Relaxed structures from a DFT study of a Si vacancy near the interface of SiO2 on 4H-SiC(11-20)

They can include metastable forms and reference structures, such as a clean host or a free molecule. Learned potentials proposed many of the starting structures, and made any amorphous part.

A periodic cell (C80H4O57Si105, charge -2), relaxed in r2SCAN:
246
Lattice="10.6618 0 0 0 10.0772 0 0.455 0.5969 26.1351" pbc="T T T"
C 8.108 2.074 0.521
C 6.371 9.505 0.468
Si 2.8 0.142 0.639
C 2.831 2.067 0.605
Si 6.354 7.617 0.645
Si 8.094 0.16 0.695
Si 4.586 5.171 0.742
C 4.563 7.058 0.67
C 10.081 7.178 0.731
Si 1.03 2.616 0.8
Si 6.33 2.668 0.813
C 0.944 4.505 0.798
C 6.342 4.552 0.845
Si 9.925 5.313 0.812
C 1.092 9.493 0.75
Si 1.197 7.647 0.896
Si 5.448 10.064 2.053
Si 0.139 0.149 2.241
Si 3.726 2.64 2.216
Si 9 2.661 2.169
C 7.303 7.102 2.177
Si 9.063 7.744 2.22
C 3.63 9.607 2.186
C 9.035 9.622 2.191
C 5.469 1.934 2.283
C 0.123 2.034 2.284
C 3.709 4.545 2.263
C 9.024 4.574 2.294
Si 1.932 5.15 2.308
Si 7.246 5.213 2.343
Si 3.743 7.722 2.275
C 2.002 7.017 2.383
C 8.092 1.95 3.74
Si 6.508 8.097 3.653
Si 2.877 0.169 3.789
C 2.805 2.06 3.763
Si 6.321 2.547 3.834
Si 1.024 2.671 3.813
C 6.349 4.509 3.84
C 1.029 4.558 3.835
Si 4.628 5.248 3.798
Si 9.915 5.2 3.817
C 9.93 7.106 3.789
C 4.694 7.192 3.781
Si 1.057 7.72 3.835
C 1.068 9.607 3.799
Si 8.091 10.03 3.796
Si 0.151 0.166 5.332
C 0.123 2.059 5.339
Si 3.7 2.671 5.325
Si 8.99 2.653 5.287
C 3.71 4.583 5.322
C 9.008 4.564 5.331
Si 1.941 5.223 5.343
Si 7.231 5.239 5.325
C 7.25 7.138 5.292
Si 9.02 7.727 5.327
Si 3.771 7.803 5.303
C 5.418 1.874 5.403
C 1.965 7.134 5.359
C 9.065 9.608 5.35
C 3.847 9.714 5.369
C 5.302 0.286 5.612
Si 2.823 0.19 6.849
Si 8.067 0.177 6.807
C 8.108 2.07 6.849
Si 6.347 7.794 6.788
C 6.229 9.71 6.755
C 2.777 2.082 6.861
Si 1.01 2.699 6.866
Si 6.316 2.674 6.862
C 1.025 4.589 6.876
C 6.346 4.577 6.864
Si 4.584 5.227 6.853
Si 9.906 5.21 6.855
C 4.59 7.118 6.853
C 9.927 7.101 6.864
Si 1.04 7.744 6.87
C 1.033 9.628 6.88
Si 5.444 0.191 8.367
C 5.444 2.081 8.426
C 10.771 2.081 8.416
Si 3.674 2.705 8.379
Si 8.993 2.7 8.38
C 3.684 4.595 8.402
C 9.008 4.592 8.397
Si 1.912 5.224 8.404
Si 7.231 5.235 8.377
C 1.919 7.117 8.413
C 7.231 7.145 8.368
Si 3.696 7.745 8.374
Si 9.01 7.746 8.372
C 3.676 9.629 8.408
C 8.972 9.633 8.379
Si 10.765 10.261 8.383
C 2.773 2.076 9.919
C 8.107 2.08 9.937
Si 6.332 2.707 9.941
C 6.353 4.599 9.941
Si 4.577 5.225 9.926
Si 9.903 5.226 9.917
C 4.585 7.115 9.913
C 9.91 7.121 9.926
Si 1.021 7.747 9.928
Si 6.356 7.753 9.907
C 0.992 9.638 9.944
C 6.33 9.635 9.942
Si 2.776 10.258 9.919
Si 8.101 10.26 9.916
Si 1 2.704 9.95
C 1.018 4.593 9.952
Si 3.655 2.696 11.44
Si 3.694 7.732 11.429
C 5.432 2.086 11.499
C 10.76 2.096 11.527
Si 8.99 2.707 11.463
C 3.685 4.579 11.472
C 9.024 4.596 11.465
Si 1.918 5.226 11.478
Si 7.247 5.228 11.462
C 1.918 7.121 11.47
C 7.27 7.122 11.45
Si 9.039 7.753 11.457
C 3.662 9.621 11.473
C 8.993 9.639 11.466
Si 5.431 10.268 11.462
Si 10.767 10.273 11.479
C 2.722 2.051 12.931
C 4.639 7.054 12.911
C 8.071 2.064 13.008
Si 6.317 2.705 13.045
C 6.368 4.589 13.03
Si 4.587 5.177 13.006
Si 9.938 5.247 12.972
C 9.942 7.13 13.014
Si 1.062 7.76 13.012
Si 6.374 7.758 12.953
C 0.985 9.637 13.027
C 6.293 9.648 13.008
Si 2.753 10.248 12.998
Si 8.072 10.242 12.993
Si 1.005 2.74 13.071
C 1.069 4.638 13.061
Si 3.555 2.611 14.448
Si 8.959 2.747 14.45
Si 3.848 7.697 14.403
C 9.024 4.628 14.489
Si 7.273 5.318 14.501
C 2.064 7.222 14.54
C 7.25 7.178 14.51
Si 9.01 7.719 14.532
C 3.71 9.539 14.493
C 8.976 9.574 14.482
Si 10.686 10.23 14.525
C 5.343 2.057 14.58
C 10.703 2.051 14.606
C 3.713 4.516 14.601
Si 1.979 5.342 14.604
Si 5.438 10.238 14.589
H 8.482 9.948 15.387
H 2.862 2.106 15.65
O 4.747 7.28 15.748
O 0.948 5.07 15.838
O 3.047 9.494 15.824
O 5.458 2.712 15.898
O 6.424 5.026 15.872
Si 10.002 5.33 15.92
O 9.688 6.94 15.866
O 0.548 9.476 15.883
O 6.183 9.485 15.857
O 0.314 2.441 16.023
O 8.426 2.363 15.976
Si 4.975 4.305 15.995
Si 6.285 7.837 15.976
Si 1.775 8.418 15.962
Si 9.654 2.825 16.958
O 9.586 4.447 17.232
O 1.669 7.602 17.346
O 4.346 4.636 17.436
O 6.933 7.504 17.434
O 9.625 2.09 18.363
Si 1.761 7.801 18.941
Si 7.176 8.135 18.918
Si 4.559 4.279 18.988
O 8.633 8.865 18.97
O 3.342 8.044 19.197
O 5.882 9.088 19.161
O 3.986 2.817 19.276
O 6.134 4.296 19.332
O 0.665 8.939 19.327
O 3.715 10.438 19.628
O 1.429 6.487 19.836
Si 9.299 2.108 19.944
O 3.771 5.323 19.911
Si 4.426 9.035 19.863
Si 9.869 9.2 19.993
O 7.195 7.083 20.133
O 7.748 2.434 20.22
Si 3.301 1.752 20.253
O 1.708 1.993 20.256
O 9.7 0.651 20.462
Si 6.864 3.706 20.659
O 10.167 3.201 20.75
Si 2.483 5.707 20.804
Si 0.993 2.977 21.327
O 7.75 4.876 21.308
O 1.749 4.404 21.389
O 9.81 8.36 21.358
O 4.6 8.648 21.417
Si 7.189 6.361 21.585
O 5.747 3.338 21.741
O 3.725 1.8 21.803
O 3.033 6.615 22.028
O 5.673 6.369 22.159
Si 4.425 7.373 22.406
Si 5.02 2.232 22.66
O 8.144 7.014 22.7
O 6 0.979 22.823
O 1.024 2.297 22.797
Si 9.05 8.347 22.788
O 8.083 9.615 22.985
Si 7.258 0.668 23.808
O 8.143 2.029 23.887
O 4.424 7.896 23.917
O 10.164 8.256 23.954
O 4.559 2.854 24.058
O 10.069 3.772 24.065
Si 0.881 3.124 24.191
O 2.263 3.991 24.335
O 7.606 4.534 24.442
Si 8.669 3.287 24.773
Si 3.665 3.635 25.156
O 6.501 10.379 25.187
O 7.426 7.361 25.433
Si 3.986 8.342 25.409
Si 10.312 8.942 25.417
O 4.343 5.069 25.539
Si 7.763 5.752 25.54
O 0.96 9.935 25.527
O 3.884 9.981 25.49
O 9.144 10.064 25.497
O 0.781 2.437 25.65
O 9.376 5.608 25.71
O 2.495 7.726 25.701
H 6.018 2.836 25.774
H 1.922 5.503 26.062

A periodic cell (C80H4O57Si105, charge +1, net moment 1 μB), relaxed in r2SCAN:
246
Lattice="10.6618 0 0 0 10.0772 0 0.455 0.5969 26.1351" pbc="T T T"
C 8.107 2.118 0.536
Si 2.807 0.16 0.64
C 2.835 2.076 0.598
Si 8.121 0.219 0.734
Si 4.579 5.187 0.728
C 4.551 7.076 0.676
Si 6.34 7.635 0.687
C 6.424 9.523 0.678
Si 1.027 2.633 0.766
Si 6.339 2.734 0.775
C 0.934 4.53 0.782
C 6.345 4.609 0.831
Si 9.922 5.358 0.785
C 10.044 7.227 0.753
C 1.088 9.512 0.772
Si 1.171 7.666 0.892
Si 9.03 2.738 2.135
Si 0.119 0.174 2.225
Si 3.714 2.659 2.189
Si 9.041 7.776 2.245
C 3.688 9.601 2.249
Si 5.458 0.169 2.259
C 5.473 2.046 2.27
C 0.132 2.054 2.266
C 3.689 4.547 2.255
C 9.027 4.631 2.272
Si 1.915 5.154 2.285
Si 7.246 5.24 2.325
C 7.25 7.145 2.266
Si 3.718 7.702 2.255
C 9.01 9.66 2.251
C 1.983 7.025 2.377
Si 2.753 0.141 3.739
C 8.162 2.096 3.719
Si 8.146 0.212 3.788
C 2.812 2.016 3.758
Si 1.018 2.666 3.801
Si 6.381 2.663 3.787
C 1.029 4.545 3.818
C 6.351 4.562 3.828
Si 4.585 5.183 3.795
Si 9.916 5.207 3.807
C 4.604 7.125 3.8
C 9.913 7.106 3.787
Si 1.024 7.695 3.819
Si 6.372 7.786 3.825
C 1.015 9.586 3.777
C 6.334 9.707 3.926
Si 0.126 0.161 5.311
C 5.891 0.318 5.292
C 5.564 1.863 5.311
C 0.136 2.047 5.325
Si 3.747 2.585 5.293
Si 9.028 2.699 5.292
C 3.718 4.511 5.319
C 9.028 4.58 5.33
Si 1.93 5.155 5.339
Si 7.251 5.207 5.337
C 1.905 7.073 5.349
C 7.262 7.1 5.313
Si 3.652 7.678 5.312
Si 9.031 7.729 5.319
C 9.03 9.619 5.304
C 6.321 9.71 6.651
Si 8.143 0.188 6.822
C 2.813 2.016 6.815
C 8.155 2.073 6.838
Si 6.378 2.664 6.85
Si 4.588 5.189 6.845
C 4.579 7.124 6.823
Si 6.353 7.78 6.793
C 1.007 9.591 6.841
Si 1.023 2.67 6.856
C 1.035 4.557 6.87
C 6.356 4.564 6.851
Si 9.916 5.202 6.862
C 9.913 7.096 6.853
Si 1.017 7.702 6.878
Si 2.748 10.217 6.851
Si 5.466 0.19 8.297
C 7.233 7.133 8.344
C 3.696 9.597 8.327
C 5.468 2.071 8.38
C 10.8 2.06 8.399
Si 3.697 2.676 8.371
Si 9.024 2.696 8.388
C 3.695 4.569 8.377
C 9.024 4.584 8.388
Si 1.919 5.197 8.407
Si 7.245 5.218 8.382
C 1.921 7.094 8.396
Si 3.694 7.712 8.376
Si 9.02 7.73 8.382
C 9.01 9.617 8.366
Si 10.784 10.247 8.395
C 2.796 2.056 9.89
C 8.126 2.068 9.916
Si 6.353 2.692 9.932
C 1.032 4.574 9.94
C 6.365 4.583 9.921
Si 4.588 5.2 9.925
Si 9.917 5.211 9.925
C 4.591 7.094 9.889
C 9.918 7.106 9.912
Si 1.03 7.725 9.933
Si 6.363 7.734 9.896
C 1.015 9.617 9.919
C 6.342 9.623 9.856
Si 2.789 10.245 9.901
Si 8.122 10.251 9.906
Si 1.02 2.688 9.95
Si 3.675 2.68 11.432
C 7.277 7.11 11.425
Si 3.704 7.71 11.424
C 3.681 9.601 11.427
C 9.005 9.624 11.44
Si 5.445 10.255 11.425
C 5.451 2.069 11.467
C 10.778 2.08 11.504
Si 9.007 2.693 11.463
C 3.699 4.561 11.455
C 9.036 4.581 11.452
Si 1.931 5.209 11.481
Si 7.259 5.212 11.461
C 1.928 7.103 11.456
Si 9.048 7.738 11.457
Si 10.782 10.258 11.472
C 2.74 2.035 12.906
C 4.648 7.037 12.893
Si 6.383 7.74 12.946
C 8.088 2.05 12.99
Si 6.335 2.69 13.034
C 1.082 4.622 13.048
C 6.38 4.573 13.012
Si 4.599 5.159 13.007
Si 9.95 5.233 12.973
C 9.952 7.116 12.998
Si 1.072 7.744 13.014
C 0.999 9.62 13.002
C 6.304 9.631 12.961
Si 2.766 10.234 12.977
Si 8.084 10.23 12.98
Si 1.022 2.726 13.063
Si 3.57 2.594 14.438
Si 8.976 2.732 14.445
Si 3.856 7.68 14.397
C 9.037 4.612 14.478
Si 7.287 5.302 14.497
C 2.074 7.207 14.532
C 7.26 7.162 14.494
Si 9.018 7.705 14.528
C 3.722 9.521 14.467
C 8.987 9.56 14.459
Si 10.697 10.22 14.512
C 5.358 2.04 14.558
C 10.723 2.038 14.585
C 3.725 4.498 14.591
Si 1.993 5.327 14.605
Si 5.448 10.222 14.568
H 8.495 9.941 15.363
H 2.866 2.074 15.625
O 4.758 7.263 15.731
O 0.959 5.057 15.829
O 3.057 9.486 15.791
O 6.202 9.466 15.819
O 5.471 2.689 15.873
O 6.434 5.006 15.857
Si 10.013 5.315 15.921
O 9.699 6.926 15.85
O 0.557 9.465 15.861
O 8.453 2.337 15.964
O 0.34 2.433 15.99
Si 4.989 4.281 15.998
Si 6.295 7.819 15.974
Si 1.784 8.41 15.966
Si 9.686 2.802 16.946
O 9.597 4.423 17.22
O 4.36 4.609 17.435
O 6.938 7.485 17.429
O 1.661 7.614 17.355
O 9.696 2.06 18.344
Si 7.161 8.113 18.924
Si 4.552 4.277 18.999
Si 1.724 7.787 18.96
O 8.604 8.865 18.981
O 5.852 9.044 19.149
O 3.302 8.027 19.234
O 4.007 2.807 19.297
O 6.116 4.328 19.377
O 0.622 8.908 19.369
O 3.712 10.426 19.632
O 1.392 6.463 19.842
Si 9.321 2.11 19.913
O 3.742 5.317 19.907
Si 4.405 9.015 19.865
Si 9.825 9.205 20.013
O 7.769 2.453 20.138
O 7.193 7.075 20.159
Si 3.303 1.74 20.253
O 1.712 1.992 20.255
O 9.684 0.659 20.474
O 10.168 3.205 20.743
Si 6.882 3.689 20.653
Si 2.46 5.702 20.805
Si 0.992 2.977 21.314
O 7.743 4.856 21.348
O 1.748 4.398 21.424
O 9.7 8.408 21.407
O 4.604 8.643 21.426
Si 7.173 6.34 21.601
O 3.716 1.781 21.815
O 5.831 3.212 21.763
O 3.014 6.613 22.034
O 5.654 6.343 22.178
Si 4.411 7.361 22.39
Si 5.001 2.196 22.677
O 1.013 2.292 22.796
O 8.099 6.992 22.76
Si 8.971 8.348 22.838
O 5.874 0.902 23.041
O 7.969 9.563 23.192
O 4.417 7.888 23.923
Si 7.173 0.657 23.967
O 8.063 2.02 23.952
O 4.545 2.909 24.046
O 10.127 8.278 23.982
O 10.042 3.765 24.067
Si 0.86 3.122 24.169
O 2.224 4.015 24.362
O 7.589 4.562 24.454
Si 8.64 3.3 24.75
Si 3.646 3.667 25.125
Si 3.966 8.34 25.389
Si 10.302 8.98 25.415
Si 7.773 5.803 25.512
O 7.458 7.43 25.5
O 0.98 9.945 25.544
O 3.886 9.98 25.523
O 6.469 10.509 25.453
O 0.769 2.438 25.645
O 4.318 5.095 25.55
O 9.155 10.119 25.555
O 9.383 5.657 25.683
O 2.476 7.736 25.716
H 6.014 2.906 25.751
H 1.913 5.523 26.044

A periodic cell (C80H4O57Si105, charge +2), relaxed in r2SCAN:
246
Lattice="10.6618 0 0 0 10.0772 0 0.455 0.5969 26.1351" pbc="T T T"
C 8.127 2.088 0.516
Si 2.839 0.149 0.619
C 2.85 2.06 0.594
Si 6.364 7.585 0.626
C 6.466 9.48 0.561
Si 8.165 0.193 0.675
Si 4.59 5.165 0.711
C 4.576 7.056 0.661
C 10.082 7.198 0.727
Si 1.039 2.617 0.754
Si 6.361 2.69 0.767
C 0.955 4.512 0.777
C 6.353 4.561 0.816
Si 9.942 5.329 0.769
C 1.124 9.49 0.765
Si 1.205 7.644 0.882
Si 5.477 0.111 2.063
Si 9.034 2.709 2.112
Si 0.18 0.165 2.226
Si 3.709 2.653 2.187
C 3.71 4.539 2.244
C 7.302 7.076 2.198
Si 3.739 7.688 2.241
Si 9.091 7.74 2.212
C 3.73 9.59 2.232
C 9.052 9.629 2.206
C 0.133 2.044 2.26
C 5.485 1.974 2.28
C 9.044 4.598 2.27
Si 1.928 5.149 2.283
Si 7.261 5.164 2.309
C 2.009 7.019 2.375
Si 8.212 0.184 3.713
C 8.125 2.047 3.724
C 2.801 2.071 3.742
Si 6.413 7.676 3.707
Si 2.885 0.202 3.781
Si 6.336 2.578 3.822
Si 1.013 2.688 3.792
C 6.343 4.502 3.837
C 1.033 4.568 3.821
Si 4.59 5.177 3.79
Si 9.926 5.211 3.803
C 4.642 7.123 3.78
C 9.94 7.117 3.78
Si 1.072 7.72 3.824
C 1.091 9.614 3.787
Si 0.144 0.187 5.301
C 0.123 2.071 5.322
Si 3.657 2.666 5.309
Si 9.015 2.704 5.301
C 3.706 4.561 5.324
C 9.014 4.594 5.322
Si 1.93 5.217 5.345
Si 7.234 5.2 5.336
C 7.246 7.146 5.288
Si 9.037 7.732 5.309
Si 3.761 7.765 5.338
C 8.981 9.623 5.283
C 5.405 1.828 5.414
C 1.97 7.138 5.351
C 3.917 9.723 5.355
C 5.239 0.324 5.705
C 6.192 9.731 6.672
Si 8.07 0.227 6.804
C 8.119 2.099 6.836
C 9.914 7.126 6.843
Si 6.308 7.775 6.814
C 1.019 9.631 6.837
Si 2.783 0.214 6.895
C 2.77 2.087 6.853
Si 0.996 2.715 6.875
Si 6.345 2.681 6.891
C 1.019 4.601 6.868
C 6.337 4.575 6.855
Si 4.569 5.21 6.872
Si 9.905 5.23 6.866
C 4.577 7.104 6.858
Si 1.036 7.74 6.872
C 7.222 7.156 8.343
C 8.961 9.647 8.339
Si 5.401 0.222 8.422
Si 10.761 0.202 8.39
C 5.438 2.094 8.417
C 10.769 2.093 8.406
Si 3.659 2.722 8.403
Si 9 2.723 8.402
C 3.675 4.601 8.399
C 9.005 4.611 8.388
Si 1.899 5.231 8.42
Si 7.228 5.238 8.396
C 1.905 7.126 8.404
Si 3.677 7.738 8.4
Si 9.007 7.757 8.378
C 3.658 9.633 8.396
C 2.767 2.083 9.914
C 8.103 2.095 9.926
C 1.01 4.604 9.947
C 6.347 4.612 9.933
Si 4.568 5.231 9.948
Si 9.898 5.24 9.935
C 4.575 7.124 9.909
C 9.896 7.136 9.911
Si 1.008 7.755 9.943
Si 6.347 7.751 9.916
C 0.977 9.647 9.926
C 6.33 9.642 9.899
Si 2.755 10.27 9.947
Si 8.105 10.279 9.918
Si 0.993 2.718 9.969
Si 6.332 2.724 9.966
C 7.26 7.135 11.436
Si 3.683 7.738 11.448
C 8.983 9.65 11.447
C 5.428 2.096 11.49
C 10.756 2.107 11.518
Si 3.65 2.709 11.458
Si 8.988 2.721 11.48
C 3.678 4.59 11.471
C 9.017 4.609 11.459
Si 1.91 5.237 11.495
Si 7.241 5.238 11.479
C 1.907 7.132 11.463
Si 9.03 7.763 11.467
C 3.655 9.63 11.463
Si 5.417 10.283 11.469
Si 10.757 10.286 11.489
C 2.719 2.062 12.928
C 4.629 7.062 12.909
C 8.069 2.075 13.001
C 6.361 4.599 13.024
Si 4.579 5.185 13.027
Si 9.932 5.258 12.987
C 9.933 7.142 13.005
Si 1.053 7.77 13.027
Si 6.364 7.764 12.963
C 0.977 9.646 13.015
C 6.285 9.656 12.986
Si 2.743 10.261 13.011
Si 8.064 10.256 12.996
Si 6.316 2.717 13.058
Si 1.001 2.752 13.082
C 1.063 4.648 13.059
Si 3.838 7.706 14.416
Si 3.551 2.62 14.461
Si 8.958 2.757 14.46
C 9.019 4.636 14.488
Si 7.27 5.326 14.511
C 2.056 7.232 14.539
C 7.243 7.185 14.504
Si 9.001 7.728 14.541
C 3.701 9.548 14.494
C 8.968 9.584 14.472
Si 10.678 10.242 14.531
C 5.34 2.065 14.579
C 10.703 2.061 14.601
C 3.707 4.523 14.606
Si 1.975 5.353 14.62
Si 5.428 10.247 14.597
H 8.471 9.963 15.374
H 2.847 2.098 15.647
O 4.742 7.283 15.744
O 0.941 5.077 15.839
O 3.042 9.499 15.819
O 6.186 9.486 15.839
O 5.45 2.715 15.891
O 6.417 5.029 15.869
Si 9.996 5.336 15.936
O 9.684 6.948 15.858
O 0.541 9.481 15.875
O 8.43 2.36 15.975
O 0.319 2.456 16.004
Si 4.971 4.308 16.015
Si 6.279 7.839 15.988
Si 1.767 8.425 15.98
Si 9.663 2.822 16.962
O 9.577 4.443 17.233
O 6.935 7.497 17.432
O 1.662 7.604 17.353
O 4.344 4.629 17.452
O 9.671 2.069 18.353
Si 7.177 8.129 18.922
Si 4.559 4.255 19.003
Si 1.755 7.777 18.956
O 8.631 8.861 18.965
O 3.344 7.987 19.212
O 5.873 9.069 19.156
O 4.063 2.758 19.267
O 6.126 4.326 19.37
O 0.665 8.917 19.353
O 3.666 10.388 19.636
Si 9.311 2.092 19.925
O 3.73 5.249 19.942
O 1.409 6.465 19.85
Si 4.417 9.004 19.853
Si 9.862 9.194 19.987
Si 3.311 1.73 20.229
O 1.73 2.034 20.228
O 7.758 2.423 20.169
O 7.211 7.088 20.155
O 9.701 0.641 20.472
Si 6.887 3.686 20.648
O 10.158 3.184 20.759
Si 2.457 5.688 20.823
Si 0.991 2.978 21.308
O 7.767 4.848 21.327
O 9.76 8.366 21.369
O 4.618 8.63 21.416
O 1.709 4.414 21.464
Si 7.201 6.332 21.583
O 3.729 1.778 21.794
O 5.827 3.25 21.773
O 3.035 6.598 22.043
O 5.686 6.336 22.175
Si 4.436 7.345 22.373
Si 5.018 2.189 22.648
O 8.145 6.965 22.744
O 1.031 2.265 22.784
Si 9.03 8.312 22.792
O 5.922 0.898 22.958
O 8.037 9.543 23.121
Si 7.219 0.628 23.868
O 8.11 1.987 23.922
O 4.452 7.874 23.91
O 10.178 8.245 23.953
O 4.567 2.845 24.055
O 10.071 3.755 24.06
Si 0.885 3.097 24.15
O 2.247 3.99 24.357
O 7.6 4.515 24.437
Si 8.669 3.271 24.715
Si 3.668 3.637 25.107
O 6.516 10.423 25.345
O 7.462 7.375 25.45
Si 3.994 8.326 25.365
Si 10.356 8.952 25.377
O 4.342 5.065 25.535
Si 7.786 5.755 25.486
O 1.028 9.926 25.537
O 3.918 9.967 25.507
O 9.216 10.096 25.512
O 0.784 2.42 25.636
O 9.392 5.623 25.681
O 2.509 7.718 25.709
H 6.015 2.819 25.771
H 1.933 5.504 26.037

A periodic cell (C80H4O57Si105, charge +2), relaxed in r2SCAN:
246
Lattice="10.6618 0 0 0 10.0772 0 0.455 0.5969 26.1351" pbc="T T T"
C 8.109 2.12 0.532
Si 2.803 0.166 0.628
C 2.835 2.078 0.593
Si 8.118 0.225 0.726
Si 4.58 5.191 0.715
C 4.552 7.079 0.67
Si 6.339 7.636 0.681
C 6.426 9.525 0.676
Si 1.026 2.635 0.753
Si 6.343 2.742 0.755
C 0.935 4.532 0.778
C 6.347 4.614 0.822
Si 9.924 5.36 0.776
C 10.044 7.229 0.753
C 1.083 9.513 0.768
Si 1.171 7.666 0.887
Si 9.033 2.741 2.12
Si 0.117 0.177 2.22
Si 5.452 0.183 2.241
Si 3.711 2.666 2.173
C 3.691 4.551 2.248
Si 3.72 7.699 2.246
Si 9.042 7.77 2.241
C 3.693 9.602 2.246
C 0.133 2.056 2.261
C 5.471 2.052 2.255
C 9.028 4.633 2.268
Si 1.916 5.156 2.277
Si 7.247 5.237 2.316
C 7.248 7.147 2.269
C 8.996 9.658 2.256
C 1.987 7.027 2.374
Si 2.751 0.148 3.721
C 8.163 2.096 3.717
Si 8.172 0.224 3.79
C 2.819 2.019 3.753
Si 1.016 2.669 3.795
Si 6.38 2.658 3.761
C 1.032 4.547 3.814
C 6.352 4.551 3.827
Si 4.587 5.176 3.786
Si 9.918 5.206 3.801
C 4.609 7.123 3.795
C 9.918 7.106 3.785
Si 1.029 7.693 3.814
Si 6.378 7.765 3.831
C 1.016 9.587 3.774
C 6.298 9.712 3.969
Si 0.136 0.162 5.309
C 5.919 0.313 5.293
C 5.583 1.817 5.309
C 0.138 2.047 5.322
Si 3.734 2.588 5.29
Si 9.033 2.705 5.291
C 3.727 4.506 5.316
C 9.033 4.579 5.329
Si 1.93 5.151 5.337
Si 7.256 5.194 5.335
C 1.911 7.073 5.348
C 7.271 7.088 5.312
Si 3.66 7.653 5.309
Si 9.04 7.719 5.319
C 9.03 9.617 5.304
C 6.287 9.716 6.609
Si 8.171 0.201 6.821
C 2.821 2.019 6.816
C 8.156 2.073 6.838
C 6.357 4.554 6.847
Si 4.59 5.183 6.85
C 4.584 7.123 6.823
Si 6.36 7.757 6.787
C 1.01 9.591 6.839
Si 1.022 2.674 6.858
Si 6.377 2.66 6.872
C 1.038 4.558 6.869
Si 9.919 5.201 6.865
C 9.918 7.096 6.852
Si 1.023 7.7 6.881
Si 2.745 10.226 6.869
Si 5.46 0.205 8.314
C 7.233 7.133 8.339
C 3.702 9.598 8.325
C 5.467 2.077 8.388
C 10.802 2.062 8.398
Si 3.695 2.685 8.382
Si 9.027 2.7 8.398
C 3.696 4.574 8.379
C 9.025 4.586 8.388
Si 1.92 5.199 8.413
Si 7.246 5.214 8.387
C 1.923 7.096 8.396
Si 3.696 7.71 8.382
Si 9.021 7.724 8.384
C 8.996 9.616 8.362
Si 10.784 10.251 8.397
C 2.795 2.058 9.892
C 8.127 2.071 9.918
Si 6.355 2.698 9.947
C 1.032 4.577 9.94
C 6.366 4.586 9.922
Si 4.589 5.204 9.934
Si 9.918 5.213 9.931
C 4.592 7.097 9.89
C 9.918 7.109 9.911
Si 1.03 7.725 9.938
Si 6.362 7.735 9.901
C 1.012 9.619 9.916
C 6.342 9.625 9.851
Si 2.787 10.249 9.911
Si 8.12 10.255 9.915
Si 1.019 2.692 9.958
Si 3.675 2.684 11.441
C 7.276 7.114 11.424
Si 3.702 7.712 11.432
C 3.68 9.604 11.429
C 9.004 9.627 11.44
Si 5.443 10.259 11.432
C 5.451 2.072 11.47
C 10.778 2.083 11.505
Si 9.008 2.698 11.472
C 3.699 4.565 11.457
C 9.036 4.585 11.453
Si 1.931 5.212 11.488
Si 7.26 5.216 11.469
C 1.928 7.106 11.457
Si 9.048 7.74 11.463
Si 10.781 10.262 11.479
C 2.74 2.038 12.908
C 4.647 7.04 12.895
C 8.089 2.053 12.992
Si 6.336 2.694 13.043
C 6.38 4.577 13.014
Si 4.598 5.162 13.015
Si 9.951 5.236 12.981
C 9.951 7.119 12.999
Si 1.071 7.746 13.021
Si 6.382 7.743 12.952
C 0.998 9.623 13.002
C 6.303 9.634 12.961
Si 2.764 10.238 12.985
Si 8.082 10.234 12.986
Si 1.022 2.73 13.07
C 1.082 4.625 13.051
Si 3.57 2.597 14.445
Si 3.855 7.683 14.403
Si 8.977 2.736 14.451
C 9.036 4.615 14.481
Si 7.287 5.305 14.503
C 2.073 7.21 14.534
C 7.259 7.165 14.496
Si 9.018 7.707 14.534
C 3.72 9.524 14.471
C 8.986 9.563 14.461
Si 10.696 10.223 14.518
C 5.358 2.043 14.562
C 10.723 2.041 14.589
C 3.725 4.5 14.594
Si 1.993 5.331 14.613
Si 5.447 10.225 14.575
H 8.493 9.944 15.365
H 2.863 2.074 15.628
O 4.757 7.264 15.732
O 0.958 5.058 15.832
O 3.056 9.487 15.793
O 6.203 9.466 15.819
O 5.468 2.691 15.876
O 6.434 5.007 15.86
Si 10.013 5.316 15.928
O 9.7 6.928 15.852
O 0.557 9.466 15.863
O 8.451 2.337 15.966
O 0.339 2.435 15.992
Si 4.988 4.284 16.006
Si 6.294 7.82 15.981
Si 1.783 8.411 15.973
Si 9.684 2.801 16.953
O 9.594 4.423 17.223
O 4.356 4.611 17.44
O 6.938 7.484 17.431
O 1.659 7.612 17.357
O 9.695 2.056 18.347
Si 7.159 8.115 18.927
Si 4.551 4.27 19.003
Si 1.723 7.78 18.964
O 8.602 8.865 18.98
O 5.847 9.044 19.146
O 3.304 8.009 19.236
O 4.027 2.789 19.289
O 6.115 4.334 19.379
O 0.623 8.903 19.373
O 3.689 10.411 19.63
O 1.386 6.456 19.844
Si 9.317 2.105 19.916
O 3.731 5.294 19.918
Si 4.4 9.009 19.861
Si 9.825 9.202 20.011
O 7.764 2.448 20.138
Si 3.3 1.735 20.241
O 1.713 2.007 20.243
O 7.193 7.08 20.166
O 9.684 0.655 20.478
O 10.161 3.2 20.748
Si 6.882 3.688 20.651
Si 2.451 5.696 20.811
Si 0.988 2.978 21.308
O 1.733 4.402 21.443
O 7.743 4.852 21.352
O 9.692 8.403 21.406
O 4.605 8.641 21.424
Si 7.171 6.335 21.601
O 3.712 1.776 21.807
O 5.832 3.21 21.765
O 3.01 6.611 22.036
O 5.652 6.337 22.182
Si 4.41 7.356 22.381
Si 4.996 2.192 22.665
O 1.014 2.284 22.792
O 8.094 6.985 22.77
Si 8.967 8.341 22.834
O 5.866 0.897 23.042
O 7.968 9.555 23.206
O 4.419 7.885 23.919
Si 7.166 0.654 23.958
O 8.061 2.014 23.953
O 4.543 2.901 24.042
O 10.126 8.272 23.981
O 10.044 3.766 24.063
Si 0.86 3.117 24.157
O 2.218 4.016 24.365
O 7.588 4.561 24.451
Si 8.641 3.3 24.732
Si 3.645 3.668 25.109
Si 3.964 8.34 25.376
Si 10.304 8.978 25.405
O 4.317 5.095 25.545
Si 7.777 5.808 25.497
O 7.464 7.436 25.502
O 0.986 9.941 25.542
O 3.882 9.98 25.52
O 6.467 10.514 25.457
O 0.766 2.436 25.64
O 9.165 10.12 25.562
H 6.012 2.908 25.738
O 9.385 5.661 25.677
O 2.477 7.735 25.717
H 1.912 5.524 26.038
